Relaxed point defects in Cd3ZnTe4 (P-43m)

Each is one defect in a periodic cell, named by the atoms that it adds and removes. Nearby atoms may have rearranged, and its site needn't be the most stable one. Unless it was free, the lattice is the bulk crystal's, which may come from another functional.

Na in place of one Cd atom (Cd17NaTe24Zn6, charge +1), relaxed in r2SCAN+rVV10:
48
Lattice="6.4064 -6.4064 6.4064 6.4064 -6.4064 -6.4064 6.4064 12.8129 0" pbc="T T T"
Te 8.077 -5.11 -5.083
Te 11.215 4.919 -4.764
Cd 9.722 -6.478 -3.319
Cd 9.431 6.5 -3.284
Na 7.256 -3.187 -3.24
Cd 12.8 -3.128 -3.193
Cd 9.63 -0.021 -3.193
Cd 12.85 3.23 -3.222
Cd 6.46 3.256 -3.181
Te 4.602 -4.204 -2.201
Te 11.243 -4.866 -1.568
Te 4.974 1.508 -1.571
Te 11.291 1.574 -1.603
Te 8.036 -7.929 -1.548
Te 14.362 -1.523 -1.532
Te 17.618 1.588 -1.489
Te 7.965 4.928 -1.498
Te 8.078 -1.347 -1.314
Zn 13.217 -6.041 -0.405
Cd 3.061 -3.051 -0.09
Zn 12.685 -0.079 -0.112
Cd 9.604 3.163 -0.053
Cd 9.648 -3.178 0.04
Cd 16.046 -3.154 0.038
Zn 19.056 -0.008 0.023
Cd 3.282 3.115 -0.026
Zn 6.387 6.431 0.012
Zn 6.444 0.083 0.099
Cd 15.872 3.092 0.086
Zn 6.801 -6.775 0.385
Te 14.092 1.463 1.449
Te 4.944 -1.634 1.458
Te 4.853 4.874 1.512
Te 11.19 4.915 1.507
Te 7.966 7.985 1.482
Te 8.058 -4.901 1.613
Te 14.37 -4.859 1.558
Te 11.303 -1.556 1.571
Te 7.955 1.614 1.611
Te 11.012 -8.61 2.204
Cd 6.372 -3.265 3.207
Cd 9.61 -0.015 3.181
Cd 12.677 3.148 3.163
Cd 9.574 6.487 3.225
Cd 9.551 -6.479 3.429
Te 7.972 -1.618 4.85
Te 11.22 1.515 4.906
Te 14.061 4.877 4.858

Na in place of one Cd atom (Cd17NaTe24Zn6, charge +2, atomic moments summing to 0.6 μB), relaxed in r2SCAN+rVV10:
48
Lattice="6.4064 -6.4064 6.4064 6.4064 -6.4064 -6.4064 6.4064 12.8129 0" pbc="T T T"
Te 8.106 -5.153 -5.119
Te 11.2 4.914 -4.757
Cd 9.714 -6.5 -3.281
Cd 9.627 0.004 -3.257
Cd 9.432 6.515 -3.276
Na 7.346 -3.179 -3.22
Cd 12.8 -3.119 -3.191
Cd 12.834 3.212 -3.235
Cd 6.431 3.274 -3.174
Te 4.656 -4.215 -2.205
Te 11.249 -4.876 -1.578
Te 4.963 1.5 -1.565
Te 11.277 1.557 -1.595
Te 8.018 -7.956 -1.549
Te 14.361 -1.522 -1.534
Te 17.612 1.583 -1.487
Te 7.958 4.933 -1.509
Te 8.156 -1.283 -1.251
Zn 13.218 -6.051 -0.399
Zn 12.7 -0.079 -0.113
Cd 9.596 3.172 -0.06
Cd 9.48 9.726 -0.108
Cd 16.035 -3.152 0.037
Zn 19.018 -0.027 0.023
Cd 3.275 3.144 -0.035
Zn 6.392 6.438 0
Cd 9.647 -3.25 0.063
Zn 6.424 0.109 0.125
Cd 15.882 3.097 0.1
Zn 6.798 -6.785 0.381
Te 4.933 -1.627 1.444
Te 11.28 -1.544 1.549
Te 14.087 1.475 1.456
Te 4.86 4.875 1.503
Te 11.178 4.92 1.497
Te 7.965 7.983 1.48
Te 8.027 -4.909 1.632
Te 14.339 -4.839 1.561
Te 7.96 1.625 1.618
Te 11.055 -8.615 2.204
Cd 6.347 -3.256 3.213
Cd 9.616 -0.003 3.187
Cd 12.656 3.165 3.155
Cd 9.568 6.486 3.223
Cd 9.562 -6.496 3.41
Te 7.968 -1.615 4.837
Te 11.22 1.528 4.911
Te 14.073 4.873 4.863

Na in place of one Cd atom (Cd35NaTe48Zn12, charge -1), relaxed in r2SCAN+rVV10:
96
Lattice="6.4064 12.8129 6.4064 6.4064 6.4064 -12.8129 -6.4064 12.8129 -6.4064" pbc="T T T"
Cd 3.2 12.823 -16.013
Cd 0.001 16.037 -16.021
Te 4.852 20.751 -14.351
Te 1.536 17.698 -14.348
Cd 3.227 9.645 -12.81
Zn 0.008 12.814 -12.818
Cd 3.2 16.019 -12.826
Zn -0.029 19.192 -12.792
Zn 6.387 19.22 -12.826
Cd 3.188 22.462 -12.824
Te 4.866 11.338 -11.343
Te 1.531 14.356 -11.293
Te 4.871 17.683 -11.278
Te 1.536 20.747 -11.289
Te 4.884 24.1 -11.271
Te -1.542 17.657 -11.248
Cd 3.228 12.811 -9.653
Cd 3.221 6.417 -9.576
Cd 0.025 9.61 -9.612
Na 6.41 9.621 -9.602
Cd -3.192 12.821 -9.615
Cd 9.599 12.818 -9.581
Cd 0.01 16.001 -9.604
Cd 6.406 16.001 -9.613
Cd 3.203 19.23 -9.614
Cd 6.406 22.425 -9.611
Cd 3.209 25.639 -9.614
Te 1.537 24.093 -7.95
Te 7.932 24.093 -7.954
Te 4.865 7.877 -7.883
Te 1.563 11.281 -7.949
Te 7.962 11.353 -7.883
Te -1.511 14.334 -7.946
Te 4.876 14.344 -7.931
Te 1.539 17.687 -7.943
Te 7.94 17.681 -7.948
Te 4.884 20.745 -7.937
Te 4.88 27.166 -7.941
Cd 3.204 3.207 -6.407
Zn 0 6.403 -6.395
Cd -3.198 9.615 -6.414
Cd 3.223 9.57 -6.418
Zn 0.018 12.799 -6.42
Zn 6.438 12.835 -6.381
Cd -3.222 15.976 -6.41
Cd 3.208 16.015 -6.412
Cd 9.615 16.013 -6.405
Zn -0.011 19.204 -6.414
Zn 6.422 19.216 -6.399
Cd 3.211 22.424 -6.415
Te 1.521 7.94 -4.866
Te -1.521 11.281 -4.891
Te 4.869 11.289 -4.877
Te -4.872 14.294 -4.943
Te 1.527 14.354 -4.875
Te -1.556 17.688 -4.884
Te 4.868 17.693 -4.873
Te 11.276 17.692 -4.886
Te 1.535 20.74 -4.898
Te 7.959 20.75 -4.881
Te 4.882 24.089 -4.879
Te 7.938 14.385 -4.839
Cd -3.227 12.829 -3.254
Cd -0.001 3.203 -3.19
Cd 3.199 6.41 -3.208
Cd 0.002 9.627 -3.22
Cd 6.409 9.611 -3.224
Cd 3.202 12.816 -3.211
Cd -0.026 16.019 -3.208
Cd 6.39 16.032 -3.179
Cd 3.203 19.231 -3.203
Cd 0.006 22.412 -3.23
Te -1.534 7.971 -1.563
Te 1.547 24.066 -1.579
Te 1.536 4.88 -1.536
Te 4.879 7.945 -1.541
Te 1.532 11.289 -1.536
Te 4.864 14.339 -1.523
Te 1.529 17.687 -1.543
Te 7.927 17.685 -1.522
Te -1.512 20.767 -1.535
Te 4.885 20.751 -1.536
Zn -0.025 6.425 -0.027
Cd 3.199 9.609 -0.007
Zn 6.412 12.807 -0.001
Cd 3.195 16.02 0
Zn 0.002 19.222 0.001
Zn 0.029 25.599 -0.03
Te 1.536 7.939 1.519
Te 4.868 11.281 1.525
Te 1.519 14.343 1.52
Te 7.936 14.346 1.53
Te 4.864 17.682 1.537
Te 1.534 20.76 1.528
Cd 3.197 12.821 3.196
Te 4.87 14.332 4.867

Na in place of one Cd atom (Cd35NaTe48Zn12, atomic moments summing to 0.7 μB), relaxed in r2SCAN+rVV10:
96
Lattice="6.4064 12.8129 6.4064 6.4064 6.4064 -12.8129 -6.4064 12.8129 -6.4064" pbc="T T T"
Cd 3.198 12.822 -16.007
Cd -0.001 16.033 -16.012
Te 1.534 17.689 -14.337
Te 4.848 20.751 -14.344
Cd 3.23 9.654 -12.803
Zn 0.007 12.817 -12.807
Zn 6.381 12.844 -12.829
Cd 3.202 16.019 -12.812
Zn -0.021 19.19 -12.779
Zn 6.386 19.224 -12.818
Cd 3.187 22.468 -12.813
Zn 6.409 25.631 -12.803
Te 4.876 11.334 -11.328
Te 1.528 14.355 -11.276
Te 4.872 17.682 -11.271
Te 1.536 20.745 -11.279
Te 7.924 20.75 -11.285
Te 4.886 24.101 -11.264
Te -1.544 17.654 -11.236
Cd 3.211 6.41 -9.579
Cd 0.023 9.611 -9.606
Na 6.411 9.612 -9.578
Cd -3.195 12.82 -9.611
Cd 3.232 12.816 -9.645
Cd 9.597 12.823 -9.57
Cd 0.007 16.006 -9.588
Cd 6.407 16.007 -9.605
Cd 3.203 19.229 -9.605
Cd 9.6 19.227 -9.612
Cd 6.405 22.427 -9.601
Cd 3.208 25.638 -9.607
Te 4.845 7.86 -7.865
Te 1.559 11.283 -7.942
Te 7.957 11.355 -7.87
Te -1.524 14.334 -7.935
Te 4.874 14.346 -7.925
Te 1.536 17.688 -7.933
Te 7.939 17.682 -7.938
Te 4.881 20.744 -7.932
Te 11.272 20.738 -7.94
Te 1.536 24.092 -7.94
Te 7.931 24.097 -7.943
Te 4.877 27.163 -7.931
Cd 3.203 3.208 -6.4
Zn -0.002 6.409 -6.389
Cd -3.2 9.615 -6.409
Cd 3.222 9.59 -6.407
Zn 0.016 12.809 -6.41
Zn 6.439 12.851 -6.371
Cd -3.226 15.991 -6.398
Cd 3.208 16.022 -6.404
Cd 9.613 16.015 -6.402
Zn -0.013 19.209 -6.404
Zn 6.42 19.22 -6.393
Cd 3.209 22.424 -6.408
Te 1.528 7.939 -4.858
Te -1.519 11.279 -4.887
Te 4.873 11.293 -4.871
Te -4.866 14.282 -4.935
Te 1.529 14.356 -4.869
Te -1.558 17.689 -4.873
Te 4.87 17.694 -4.864
Te 11.277 17.689 -4.877
Te 1.534 20.74 -4.889
Te 7.961 20.753 -4.877
Te 4.881 24.088 -4.871
Te 7.94 14.39 -4.826
Cd -0.003 3.205 -3.184
Cd 3.201 6.41 -3.196
Cd 0.004 9.634 -3.213
Cd 6.408 9.614 -3.215
Cd -3.223 12.823 -3.237
Cd 3.201 12.821 -3.204
Cd -0.027 16.021 -3.2
Cd 6.385 16.035 -3.169
Cd 3.2 19.231 -3.196
Cd 0.002 22.413 -3.224
Te -1.535 7.971 -1.559
Te 1.543 24.066 -1.572
Te 1.53 4.882 -1.526
Te 4.876 7.944 -1.534
Te 1.53 11.291 -1.53
Te 4.861 14.338 -1.514
Te 1.526 17.687 -1.536
Te 7.924 17.684 -1.511
Te -1.514 20.765 -1.527
Te 4.884 20.751 -1.532
Cd 3.199 9.616 -0.002
Zn 6.412 12.809 0.006
Cd 3.192 16.023 0.006
Zn 0.021 25.599 -0.026
Te 1.537 7.942 1.529
Te 4.868 11.282 1.532
Te 7.936 14.347 1.538
Te 4.865 17.683 1.543
Te 1.536 20.76 1.536

One Te vacancy (Cd24Te31Zn8), relaxed in r2SCAN+rVV10:
63
Lattice="12.8129 0 0 0 12.8129 0 12.8129 12.8129 12.8129" pbc="T T T"
Zn 6.31 0.008 0.008
Zn 0.008 6.31 0.008
Zn 6.374 6.374 0.022
Cd 9.631 3.218 0.101
Cd 3.218 9.631 0.101
Cd 2.869 2.869 0.673
Te 7.901 1.541 1.541
Te 1.541 7.901 1.541
Te 11.476 4.692 1.628
Te 4.827 4.827 1.557
Te 7.906 7.906 1.591
Te 11.226 11.226 1.556
Te 4.692 11.476 1.628
Cd 13.486 2.869 2.869
Cd 2.869 13.486 2.869
Cd 9.721 6.345 3.174
Cd 12.914 9.631 3.218
Cd 6.345 9.721 3.174
Cd 9.631 12.914 3.218
Cd 6.426 3.255 3.255
Cd 3.255 6.426 3.255
Te 14.441 11.476 4.692
Te 11.476 14.441 4.692
Te 14.37 4.827 4.827
Te 4.827 14.37 4.827
Te 8.002 4.902 4.902
Te 4.902 8.002 4.902
Te 11.325 7.96 4.858
Te 7.96 11.325 4.858
Cd 15.987 9.721 6.345
Zn 12.821 12.821 6.31
Cd 9.721 15.987 6.345
Zn 6.431 6.431 6.431
Zn 12.835 6.374 6.374
Cd 9.616 9.616 6.381
Zn 6.374 12.835 6.374
Cd 16.068 16.068 6.426
Te 14.404 7.906 7.906
Te 11.299 11.299 7.901
Te 7.906 14.404 7.906
Te 14.354 14.354 7.901
Te 7.965 7.965 7.965
Te 17.67 11.325 7.96
Te 11.325 17.67 7.96
Te 17.715 17.715 8.002
Cd 12.802 9.541 9.541
Cd 9.541 12.802 9.541
Cd 19.194 9.616 9.616
Cd 16.031 12.914 9.631
Cd 12.914 16.031 9.631
Cd 9.616 19.194 9.616
Cd 19.158 15.987 9.721
Cd 15.987 19.158 9.721
Te 14.369 11.226 11.226
Te 11.226 14.369 11.226
Te 20.714 11.299 11.299
Te 20.773 17.67 11.325
Te 11.299 20.714 11.299
Te 17.67 20.773 11.325
Te 17.505 14.441 11.476
Te 14.441 17.505 11.476
Zn 12.4 12.4 12.4
Cd 22.353 22.353 12.802
